Relaxed crystal structures

LiCu5I6 (P3m1), relaxed in r2SCAN+D4:
{"group": "P3m1", "cell": {"a": 4.174, "c": 21.641}, "sites": [["Li", "1a", 0, 0, 0], ["Cu", "1b", "1/3", "2/3", 0.0751], ["Cu", "1b", "1/3", "2/3", 0.4038], ["Cu", "1b", "1/3", "2/3", 0.7365], ["Cu", "1c", "2/3", "1/3", 0.3389], ["Cu", "1c", "2/3", "1/3", 0.6719], ["I", "1a", 0, 0, 0.1239], ["I", "1b", "1/3", "2/3", 0.2846], ["I", "1b", "1/3", "2/3", 0.6174], ["I", "1b", "1/3", "2/3", 0.9531], ["I", "1c", "2/3", "1/3", 0.4582], ["I", "1c", "2/3", "1/3", 0.7911]]}

Cu2IBr (P3m1), relaxed in r2SCAN+D4:
{"group": "P3m1", "cell": {"a": 4.011, "c": 6.968}, "sites": [["Br", "1b", "1/3", "2/3", 0], ["Cu", "1b", "1/3", "2/3", 0.3492], ["Cu", "1c", "2/3", "1/3", 0.1593], ["I", "1c", "2/3", "1/3", 0.5296]]}

LiCuZrI6 (P3), relaxed in r2SCAN+D4:
{"group": "P3", "cell": {"a": 7.266, "c": 6.94}, "sites": [["Zr", "1a", 0, 0, 0], ["Li", "1b", "1/3", "2/3", 1.0351], ["Cu", "1c", "2/3", "1/3", 0.2493], ["I", "3d", 0.3146, 0.9934, 0.278], ["I", "3d", 0.6726, 0.9983, 0.7907]]}

LiNb3I8 (P3m1), relaxed in r2SCAN+D4:
{"group": "P3m1", "cell": {"a": 7.724, "c": 7.456}, "sites": [["Li", "1a", 0, 0, 0.968], ["Nb", "3d", 0.5393, 0.4607, -0.0197], ["I", "1c", "2/3", "1/3", 0.2704], ["I", "3d", 0.1664, 0.8336, 0.193], ["I", "1b", "1/3", "2/3", 0.7839], ["I", "3d", 0.8315, 0.1685, 0.7176]]}

Li5CuI6 (P31m), relaxed in r2SCAN+D4:
{"group": "P31m", "cell": {"a": 7.864, "c": 7.08}, "sites": [["Cu", "1a", 0, 0, 0.118], ["Li", "2b", "1/3", "2/3", 0.1701], ["Li", "3c", 0.3288, 0, 0.863], ["I", "3c", 0.3134, 0, 0.2567], ["I", "1a", 0, 0, 0.7482], ["I", "2b", "1/3", "2/3", 0.7674]]}

LiCuThI6 (P3), relaxed in vdW-DF-cx:
{"group": "P3", "cell": {"a": 7.339, "c": 6.994}, "sites": [["Th", "1a", 0, 0, 0], ["Li", "1b", "1/3", "2/3", 0.0017], ["Cu", "1c", "2/3", "1/3", 0.2233], ["I", "3d", 0.3285, -0.0121, 0.2786], ["I", "3d", 0.6566, 1.0012, 0.7674]]}

Li5CuI3Br3 (P31m), relaxed in r2SCAN+D4:
{"group": "P31m", "cell": {"a": 7.449, "c": 6.924}, "sites": [["Cu", "1a", 0, 0, 0.14], ["Li", "2b", "1/3", "2/3", 0.1257], ["Li", "3c", 0.3304, 0, 0.676], ["I", "3c", 0.3255, 0, 0.2724], ["Br", "1a", 0, 0, 0.7809], ["Br", "2b", "1/3", "2/3", 0.766]]}

Li5CuI3Br3 (Cm), relaxed in r2SCAN+D4:
{"group": "Cm", "cell": {"a": 7.575, "b": 13.111, "c": 7.218, "beta": 110.57}, "sites": [["Cu", "2a", 0.0457, 0, 0.137], ["Li", "4b", 0.0532, 0.3335, 0.1561], ["Li", "2a", 0.276, 0, 0.8362], ["Li", "4b", 0.7837, 0.165, 0.8434], ["I", "2a", 0.4119, 0, 0.2708], ["I", "4b", 0.9317, 0.1607, 0.2732], ["Br", "2a", 0.9217, 0, 0.7675], ["Br", "4b", 0.9295, 0.3328, 0.784]]}

LiCuThI6 (R3), relaxed in r2SCAN+rVV10:
{"group": "R3", "cell": {"a": 7.403, "c": 21.058}, "sites": [["Th", "3a", 0, 0, 0], ["Li", "3a", "2/3", "1/3", -0.0012], ["Cu", "3a", "1/3", "2/3", 0.0779], ["I", "9b", 0.6696, 0.0098, 0.0919], ["I", "9b", 0.3435, 0.0027, 0.9224]]}

LiBiI4 (P2/c), relaxed in r2SCAN+rVV10:
{"group": "P2/c", "cell": {"a": 6.938, "b": 8.651, "c": 7.453, "beta": 89.78}, "sites": [["Bi", "2e", 0, 0.142, 0.25], ["Li", "2e", 0, 0.6167, 0.25], ["I", "4g", 0.2574, 0.1322, 0.5875], ["I", "4g", 0.2501, 0.618, 0.5783]]}

Li2TeI6 (R-3), relaxed in r2SCAN+rVV10:
{"group": "R-3", "cell": {"a": 7.283, "c": 20.431}, "sites": [["Te", "3a", 0, 0, 0], ["Li", "6c", 0, 0, 0.3326], ["I", "18f", 0.3302, -0.0033, 0.0835]]}

LiCuTeI6 (R3), relaxed in r2SCAN+rVV10:
{"group": "R3", "cell": {"a": 7.298, "c": 20.547}, "sites": [["Te", "3a", 0, 0, 0], ["Li", "3a", "2/3", "1/3", 0.0053], ["Cu", "3a", "1/3", "2/3", 0.0793], ["I", "9b", 0.6736, 0.0085, 0.0926], ["I", "9b", 0.3357, 0.0062, 0.924]]}

Li2BiCuI6 (R3), relaxed in r2SCAN+D4:
{"group": "R3", "cell": {"a": 7.515, "c": 21.378}, "sites": [["Bi", "3a", 0, 0, 0], ["Li", "3a", "2/3", "1/3", -0.0019], ["Cu", "3a", "1/3", "2/3", 0.087], ["Li", "3a", "1/3", "2/3", 0.9444], ["I", "9b", 0.6629, 1.0066, 0.085], ["I", "9b", 0.3422, 0.022, 0.9169]]}
